Relaxed surfaces of Ba3Mn2As2Te2 (I4/mmm)

Miller indices refer to the conventional cell with roughly a = 4.2 Å, c = 29.4 Å. A slab's termination, or an adsorbate's site, needn't be the most stable one. Unless it was free, the lattice is the bulk crystal's, which may come from another functional.

A (001) slab (4 As, 6 Ba, 4 Mn and 4 Te atoms), relaxed in r2SCAN+rVV10 with the first 8 atoms held:
18
Lattice="5.9046 0 0 0 5.9046 0 0 0 30.9054" pbc="T T F"
Ba 2.952 0 14.234
Ba 0 2.952 14.234
As 0 0 16.094
As 2.952 2.952 16.094
Mn 1.476 1.476 17.559
Mn 4.428 1.476 17.559
Mn 1.476 4.428 17.559
Mn 4.428 4.428 17.559
Te 0 0 8.214
Ba 2.952 0 9.968
Ba 0 2.952 9.966
Te 2.952 2.952 11.836
Te 0 0 12.299
As 0 2.952 18.934
As 2.952 0 19.116
Ba 0 0 20.827
Ba 2.952 2.952 20.841
Te 0 2.952 22.627

A (107) slab (8 As, 12 Ba, 8 Mn and 8 Te atoms), relaxed in r2SCAN+rVV10:
36
Lattice="4.1752 0 0 -2.0876 21.017 0 0 0 26.3027" pbc="T T F"
Mn 2.088 5.264 8.096
As 2.088 2.751 8.358
Te 0 12.264 8.649
Te 0 18.15 8.577
Ba 0 0.056 8.699
As 0 6.453 8.777
Ba 2.088 15.255 8.754
Ba 2.088 9.381 8.861
Mn 0 3.878 9.323
Mn 2.088 2.518 10.888
As 2.088 0.008 11.393
Ba 2.088 6.307 11.648
Ba 2.088 12.345 11.631
Te 0 15.269 11.623
Ba 2.088 18.246 11.588
Te 0 9.337 11.681
As 0 3.577 11.902
Mn 0 1.089 12.403
Mn 0 20.621 13.903
As 0 18.133 14.405
Te 0 12.377 14.624
Ba 2.088 3.465 14.716
Te 0 6.444 14.68
Ba 2.088 9.372 14.674
Ba 2.088 15.408 14.659
As 0 0.685 14.913
Mn 2.088 19.192 15.419
Mn 0 17.834 16.985
Ba 2.088 12.334 17.445
Ba 2.088 6.459 17.549
As 0 15.259 17.53
Ba 2.088 0.64 17.607
Te 0 3.563 17.727
Te 0 9.448 17.655
As 2.088 18.96 17.949
Mn 2.088 16.448 18.211

A (001) slab (2 As, 3 Ba, 2 Mn and 2 Te atoms, net moment 0.8 μB), relaxed in r2SCAN+rVV10 with the first 3 atoms held:
9
Lattice="4.1752 0 0 0 4.1752 0 0 0 29.0457" pbc="T T F"
Ba 0 0 12.69
Te 2.088 2.088 14.812
Ba 0 0 16.918
As 0 0 8.225
Mn 2.088 0 9.49
Mn 0 2.088 9.49
As 2.088 2.088 10.946
Te 2.088 2.088 19.183
Ba 0 0 21.067

A (105) slab (8 As, 12 Ba, 8 Mn and 8 Te atoms), relaxed in r2SCAN+rVV10:
36
Lattice="4.1752 0 0 -2.0876 18.3609 0 0 0 29.4881" pbc="T T F"
As 0 16.952 7.895
Mn 2.088 18.01 8.647
Ba 2.088 14.44 8.652
Te 0 11.616 9.08
Ba 2.088 8.874 9.718
Te 0 5.968 10.068
Mn 0 17.381 10.379
Ba 2.088 3.206 10.68
As 0 0.33 11.114
As 0 15.002 11.371
Ba 2.088 12.309 12.029
Mn 2.088 16.277 12.116
Te 0 9.386 12.584
Ba 2.088 6.529 13.032
Te 0 3.581 13.503
Ba 2.088 0.599 13.933
Mn 0 15.059 13.893
As 2.088 16.306 14.67
As 0 12.669 14.82
Ba 2.088 10.016 15.557
Mn 2.088 13.917 15.598
Te 0 7.032 15.989
Ba 2.088 4.084 16.46
Te 0 1.227 16.908
Mn 0 12.699 17.374
Ba 0 16.667 17.462
As 2.088 13.973 18.12
As 0 10.284 18.375
Ba 2.088 7.408 18.811
Mn 2.088 11.595 19.111
Te 0 4.647 19.423
Ba 2.088 1.739 19.773
Te 2.088 17.358 20.412
Mn 0 10.965 20.843
Ba 0 14.535 20.839
As 2.088 12.023 21.596

A (109) slab (16 As, 24 Ba, 16 Mn and 16 Te atoms), relaxed in r2SCAN+rVV10 with the first 26 atoms held:
72
Lattice="8.3503 0 0 -2.0876 24.1075 0 0 0 26.2644" pbc="T T F"
Te 0 10.785 11.183
Te 4.175 10.785 11.183
Ba 2.088 13.741 11.528
Ba 6.263 13.741 11.528
Mn 0 19.078 11.504
Mn 4.175 19.078 11.504
As 0 16.533 11.67
As 4.175 16.533 11.67
As 2.088 19.996 12.646
As 6.263 19.996 12.646
Mn 2.088 17.451 12.812
Mn 6.263 17.451 12.812
Ba 0 22.789 12.787
Ba 4.175 22.789 12.787
Te 0 1.637 13.132
Te 4.175 1.637 13.132
Ba 2.088 4.584 13.466
Ba 6.263 4.584 13.466
Te 0 7.531 13.799
Te 4.175 7.531 13.799
Ba 2.088 10.487 14.144
Ba 6.263 10.487 14.144
Mn 0 15.824 14.12
Mn 4.175 15.824 14.12
As 0 13.279 14.286
As 4.175 13.279 14.286
Te 0 8.693 7.854
Ba 1.991 11.442 8.424
Ba 6.361 11.443 8.426
Te 0.001 14.186 8.515
Te 4.175 14.154 8.506
Ba 2.096 17.018 9.035
Ba 6.255 17.02 9.032
As 0.002 19.673 9.034
As 4.174 19.675 9.034
Mn -0.002 22.187 9.079
Mn 4.178 22.189 9.08
As 2.088 23.271 9.897
As 6.263 23.28 9.894
Mn 2.087 20.667 10.14
Mn 6.263 20.666 10.147
Ba 2.1 1.966 10.299
Ba 6.251 1.967 10.299
Te 4.176 4.867 10.424
Te 0.001 4.742 10.513
Ba 1.963 7.607 10.656
Ba 6.388 7.606 10.655
As 2.089 16.687 15.2
As 6.261 16.826 15.336
Mn 2.085 14.143 15.396
Mn 6.265 14.204 15.422
Ba 0.104 19.783 15.508
Ba 4.07 19.782 15.508
Te 2.087 22.668 15.731
Te 6.262 22.548 15.817
Ba 2.077 1.332 16.003
Ba 6.273 1.332 16.003
Te 4.175 4.228 16.465
Te 0 4.251 16.452
Ba 2.096 7.088 16.601
Ba 6.255 7.091 16.602
Mn -0.006 12.503 16.752
Mn 4.181 12.5 16.758
As -0.004 9.908 17
As 4.179 9.911 17.018
Mn 2.085 10.96 17.833
Mn 6.266 10.982 17.842
Ba 0.088 16.033 17.792
Ba 4.086 16.034 17.796
As 2.088 13.459 17.862
As 6.263 13.488 17.867
Te 2.086 18.757 18.305
